Relaxed structures from a DFT study of one Ir atom on free-standing monolayer 1T-HfS2 with one S vacancy in the upper face

They can include metastable forms and reference structures, such as a clean host or a free molecule. Learned potentials proposed many of the starting structures, and made any amorphous part.

A slab (Hf16IrS31, net moment 3 μB), relaxed in r2SCAN+rVV10:
48
Lattice="14.5334 0 0 -7.2667 12.5863 0 0 0 17" pbc="T T F"
S 0.147 2.118 6.582
S 10.605 2.25 6.613
S 3.868 2.191 6.651
S 1.913 5.282 6.743
S -1.882 5.234 6.813
S 7.293 8.208 6.78
S -3.658 8.358 6.844
S 0.013 8.428 6.83
S 5.439 11.448 6.843
S -5.517 11.543 6.828
S 5.524 5.276 6.893
S -1.756 11.538 6.861
S 7.363 2.079 6.995
S 9.107 5.225 6.955
S 3.686 8.465 6.957
S 1.912 11.606 7.046
Hf 12.57 1.206 7.518
Hf 2.118 1.209 7.881
Hf 7.297 10.194 8.037
Hf 0.064 4.273 8.069
Hf -1.8 7.314 8.234
Hf 1.85 7.399 8.227
Hf -3.6 10.478 8.237
Hf 5.575 1.047 8.34
Hf 3.695 4.261 8.264
Hf 0.018 10.48 8.334
Hf 10.91 4.051 8.419
Hf 7.3 4.173 8.376
Hf 9.167 7.235 8.403
Hf 5.433 7.295 8.392
Hf 9.204 0.997 8.624
Hf 3.662 10.561 8.552
S 1.827 3.057 9.51
S 3.523 0.063 9.583
S -1.603 3.127 9.59
S 0.03 6.223 9.63
S -1.845 9.421 9.706
S -5.485 9.503 9.659
S 5.62 9.494 9.743
Ir 11.658 1.228 9.765
S 5.42 3.155 9.751
S -3.544 6.267 9.779
S 3.61 6.263 9.765
S 7.284 6.319 9.823
S 1.754 9.325 9.784
S 9.05 3.232 9.907
S -0.094 12.545 9.856
S 3.098 12.098 10.418

A slab (Hf16IrS31, net moment 3 μB), relaxed in r2SCAN+rVV10:
48
Lattice="14.5334 0 0 -7.2667 12.5863 0 0 0 17" pbc="T T F"
S 5.33 11.471 6.841
S 0.004 2.036 7.148
S 10.799 2.108 7.058
S 3.729 2.155 7.077
S -1.821 5.239 7.137
S 9.068 5.238 7.133
S 7.222 8.301 7.058
S -3.642 8.394 7.137
S -5.504 11.575 7.149
S 7.235 2.089 7.162
S 1.818 5.242 7.181
S 5.425 5.224 7.162
S -0.009 8.388 7.175
S 3.612 8.394 7.183
S -1.82 11.543 7.182
S 1.807 11.52 7.183
Hf 12.628 0.963 8.359
Hf 2.016 1.167 8.37
Hf 7.145 10.458 8.358
Hf 5.524 1.032 8.644
Hf 9.092 1.041 8.565
Hf -0.031 4.179 8.588
Hf 7.276 4.204 8.603
Hf 10.89 4.179 8.568
Hf 3.654 4.271 8.644
Hf -1.835 7.334 8.591
Hf 9.062 7.345 8.568
Hf 1.811 7.358 8.608
Hf 5.445 7.357 8.566
Hf -3.665 10.474 8.589
Hf 0.009 10.479 8.607
Hf 3.705 10.532 8.626
S 12.704 3.048 9.926
S 8.989 9.482 9.926
S 3.547 0.031 9.978
S 1.798 3.06 9.978
S 5.447 3.147 10.047
S 9.077 3.157 10.014
S -0.026 6.264 10.027
S 7.271 6.285 10.014
S 10.875 6.281 10.002
S -1.857 9.435 10.027
S 1.833 9.452 10.043
S 10.825 0.129 10.079
S 3.617 6.297 10.068
S 5.522 9.313 10.079
S -0.006 12.574 10.068
Ir 5.675 11.67 10.159

A slab (Hf16IrS31, net moment 3 μB), relaxed in r2SCAN+rVV10:
48
Lattice="14.5334 0 0 -7.2667 12.5863 0 0 0 17" pbc="T T F"
S -5.394 11.508 6.944
S -0.021 2.151 6.974
S 5.392 11.531 6.97
S 10.856 2.123 7.094
S 3.685 2.153 7.096
S -1.839 5.248 7.104
S 7.244 8.316 7.091
S -3.631 8.364 7.101
S 0.014 8.383 7.139
S -1.792 11.549 7.102
S 1.801 11.556 7.103
S 7.25 2.132 7.165
S 1.846 5.238 7.169
S 9.046 5.241 7.165
S 5.433 5.254 7.223
S 3.654 8.369 7.168
Hf 1.789 1.016 8.331
Hf 7.281 10.526 8.322
Hf 12.786 1.009 8.477
Hf 9.102 1.065 8.543
Hf -0.026 4.18 8.511
Hf 10.896 4.171 8.544
Hf -3.616 10.478 8.513
Hf 3.634 10.52 8.509
Hf 5.443 1.041 8.567
Hf 3.626 4.177 8.635
Hf -1.823 7.331 8.562
Hf 1.81 7.347 8.591
Hf 5.462 7.357 8.634
Hf 9.087 7.352 8.565
Hf 0.007 10.5 8.562
Hf 7.269 4.194 8.65
S -5.48 9.5 9.909
S -3.7 12.58 9.912
S 10.923 0.006 9.956
Ir 14.504 0.009 10.044
S 1.717 2.981 9.96
S 9.099 3.137 10.031
S 12.723 3.122 9.956
S -3.632 6.297 9.995
S -0.01 6.264 9.988
S -1.83 9.447 9.974
S 1.838 9.464 9.987
S 5.545 9.612 9.957
S -0.002 12.583 9.996
S 5.428 3.121 10.056
S 3.627 6.298 10.052
S 7.278 6.326 10.054

A slab (Hf16IrS31, net moment 3 μB), relaxed in r2SCAN+rVV10:
48
Lattice="14.5334 0 0 -7.2667 12.5863 0 0 0 17" pbc="T T F"
Ir 5.389 9.352 6.754
S 10.733 2.191 7.144
S 7.412 8.208 7.087
S 3.785 2.187 7.185
S 3.448 8.276 7.187
S 5.542 11.634 7.201
S 7.256 2.114 7.334
S 1.808 5.211 7.341
S 5.462 5.225 7.313
S 9.086 5.201 7.329
S -3.607 8.392 7.334
S -0.044 8.374 7.32
S -1.83 11.549 7.334
S 1.782 11.546 7.275
S 0.022 2.053 7.353
S -1.829 5.244 7.35
S -5.528 11.588 7.397
Hf 12.444 1.173 8.401
Hf 2.084 1.223 8.496
Hf 7.239 10.194 8.518
Hf 3.682 10.467 8.624
Hf 9.069 7.314 8.75
Hf 5.432 7.368 8.674
Hf 0.014 10.461 8.723
Hf 5.52 1.044 8.799
Hf 9.016 1.022 8.759
Hf 0.005 4.214 8.776
Hf 7.267 4.213 8.814
Hf 3.671 4.298 8.8
Hf 10.865 4.263 8.812
Hf -1.821 7.347 8.784
Hf 1.837 7.375 8.752
Hf -3.632 10.475 8.765
S 10.988 0.022 10.047
S 3.566 0.051 10.133
S 12.703 3.004 10.095
S 1.834 3.073 10.144
S 9.015 9.445 10.129
S 9.082 3.119 10.209
S 5.444 3.151 10.22
S 0 6.279 10.208
S 3.648 6.341 10.218
S 7.234 6.323 10.179
S 10.882 6.294 10.246
S -1.825 9.46 10.208
S 1.854 9.471 10.151
S 5.487 9.504 10.197
S 0.013 12.564 10.236

A slab (Hf16IrS31, net moment 3 μB), relaxed in r2SCAN+rVV10:
48
Lattice="14.5334 0 0 -7.2667 12.5863 0 0 0 17" pbc="T T F"
S -0.003 2.139 6.969
S 3.649 2.107 7.035
S 10.887 2.109 7.045
S -1.822 5.252 7.044
S 1.815 5.253 7.037
S -3.632 8.386 7.044
S 3.625 8.388 7.04
S 7.269 8.377 7.043
S -5.419 11.519 6.969
S -1.812 11.535 7.039
S 1.808 11.536 7.042
S 5.411 11.518 6.971
S 7.27 2.1 7.055
S 5.454 5.247 7.053
S 9.089 5.248 7.063
S -0.004 8.392 7.058
Hf 1.711 0.991 8.466
Hf 12.816 0.992 8.467
Hf 5.418 1.058 8.465
Hf 9.107 1.054 8.471
Hf 0.005 4.182 8.471
Hf 3.625 4.169 8.462
Hf 7.265 4.195 8.489
Hf 10.909 4.169 8.477
Hf -1.827 7.338 8.498
Hf 1.827 7.339 8.494
Hf 5.466 7.364 8.467
Hf 9.06 7.365 8.477
Hf -3.647 10.499 8.47
Hf 0.001 10.501 8.495
Hf 3.65 10.499 8.477
Hf 7.265 10.61 8.469
S 7.26 0.006 9.915
S -1.805 3.137 9.916
S 1.806 3.144 9.906
S 5.443 3.146 9.925
S 9.08 3.145 9.931
S -0.005 6.287 9.919
S 3.633 6.289 9.913
S 7.26 6.296 9.93
S 10.892 6.292 9.923
S -1.829 9.444 9.92
S 1.813 9.441 9.919
S 5.445 9.448 9.911
S -5.456 9.459 9.916
S -3.647 12.582 9.908
S 3.639 12.583 9.913
Ir -0.002 0.003 10.031

A slab (Hf16IrS31, net moment 3 μB), relaxed in r2SCAN+rVV10:
48
Lattice="14.5334 0 0 -7.2667 12.5863 0 0 0 17" pbc="T T F"
S 0.28 2.371 6.775
S 5.354 11.154 6.77
S -5.312 11.458 6.905
S 3.788 2.172 7.025
S 7.28 8.219 7.024
S -3.628 8.323 7.148
S -1.756 11.567 7.148
S -1.887 5.212 7.228
S 5.486 5.223 7.239
S 1.859 5.266 7.176
S 3.636 8.343 7.175
S -0.001 8.392 7.154
S 1.81 11.615 7.227
S 7.289 2.136 7.281
S 9.062 5.205 7.282
Ir 13.825 0.406 7.433
S 10.881 2.11 7.404
Hf 1.916 1.099 8.191
Hf 7.273 10.377 8.191
Hf 0.032 4.177 8.544
Hf -3.629 10.486 8.483
Hf 3.667 10.472 8.542
Hf 5.438 1.033 8.637
Hf 3.649 4.208 8.638
Hf -1.799 7.349 8.609
Hf 1.821 7.34 8.608
Hf 5.447 7.322 8.637
Hf 9.091 7.36 8.637
Hf 0.004 10.47 8.608
Hf 8.963 1.043 8.764
Hf 7.258 4.201 8.782
Hf 10.845 4.303 8.765
Hf 12.349 1.261 9.126
S 3.489 0.014 9.885
S 1.774 2.964 9.911
S 5.587 9.568 9.909
S 8.999 9.558 9.884
S 0.023 6.28 10.011
S 1.841 9.428 10.009
S -1.844 9.456 10.007
S 5.394 3.118 10.114
S 3.642 6.289 10.088
S -3.639 6.386 10.146
S 7.264 6.356 10.114
S -0.083 12.545 10.146
S 9.061 3.159 10.22
S -1.726 3.35 10.23
S 3.502 12.406 10.228

A slab (Hf16IrS31, net moment 3 μB), relaxed in r2SCAN+rVV10:
48
Lattice="14.5334 0 0 -7.2667 12.5863 0 0 0 17" pbc="T T F"
Ir 12.62 1.104 6.6
S 3.83 2.182 7.251
S 7.292 8.178 7.251
S 10.717 2.203 7.42
S 1.851 5.239 7.415
S -3.611 8.371 7.447
S 0.011 8.385 7.409
S 3.656 8.364 7.416
S -5.463 11.545 7.417
S -1.788 11.527 7.447
S 0.038 2.005 7.5
S 7.276 2.104 7.482
S -1.822 5.208 7.468
S 5.496 5.218 7.454
S 9.082 5.233 7.482
S 5.55 11.55 7.501
S 1.846 11.56 7.468
Hf 2.127 1.177 8.53
Hf 7.311 10.155 8.531
Hf 0.05 4.163 8.83
Hf 1.823 7.338 8.846
Hf 3.686 10.461 8.831
Hf 5.551 1.019 8.911
Hf 3.678 4.242 8.893
Hf -1.779 7.325 8.873
Hf 5.432 7.28 8.894
Hf 9.159 7.269 8.912
Hf -3.621 10.482 8.867
Hf 0.034 10.464 8.873
Hf 9.059 1.045 8.958
Hf 12.517 1.164 8.995
Hf 7.282 4.187 8.967
Hf 10.891 4.218 8.958
S 3.563 0.047 10.238
S 1.864 3.032 10.219
S 5.573 9.455 10.22
S 9.008 9.477 10.238
S 5.449 3.132 10.341
S 0.049 6.263 10.293
S 7.279 6.301 10.342
S -1.808 9.434 10.303
S 1.867 9.412 10.293
S 9.096 3.139 10.4
S -1.775 3.205 10.37
S -3.609 6.331 10.383
S 3.648 6.284 10.352
S -0.02 12.546 10.383
S 3.604 12.521 10.371

A slab (Hf16IrS31, net moment 3 μB), relaxed in r2SCAN+rVV10:
48
Lattice="14.5334 0 0 -7.2667 12.5863 0 0 0 17" pbc="T T F"
S -0.012 2.317 6.917
S -5.278 11.439 6.92
S 5.253 11.438 6.915
S 3.768 2.189 6.985
S 10.74 2.191 6.979
S 7.255 8.228 6.985
Ir 14.521 0.007 7.058
S 7.252 2.131 7.169
S 5.459 5.239 7.17
S 9.048 5.24 7.171
S -1.861 5.298 7.165
S 1.834 5.298 7.163
S -3.621 8.347 7.165
S 3.596 8.347 7.162
S -0.013 8.398 7.194
S -1.773 11.549 7.164
S 1.747 11.549 7.161
Hf 2.017 1.179 8.281
Hf 12.49 1.179 8.275
Hf 7.254 10.25 8.28
Hf -0.012 4.181 8.52
Hf -3.664 10.506 8.519
Hf 3.64 10.507 8.516
Hf 5.486 1.038 8.596
Hf 9.021 1.039 8.591
Hf 3.631 4.255 8.594
Hf 10.879 4.254 8.593
Hf 5.398 7.315 8.594
Hf 9.109 7.314 8.598
Hf 1.789 7.359 8.646
Hf -0.012 10.479 8.648
Hf 7.255 4.201 8.681
Hf -1.814 7.359 8.65
S 3.528 0.049 9.919
S 10.981 0.05 9.914
S 1.794 3.051 9.919
S 12.713 3.05 9.916
S 5.519 9.507 9.917
S 8.987 9.509 9.919
S 5.415 3.141 10.04
S 9.092 3.14 10.039
S -0.012 6.25 10.046
S 7.254 6.326 10.041
S -1.871 9.472 10.047
S 1.849 9.472 10.044
S 7.255 0.028 10.083
S 3.639 6.29 10.083
S 10.869 6.289 10.085
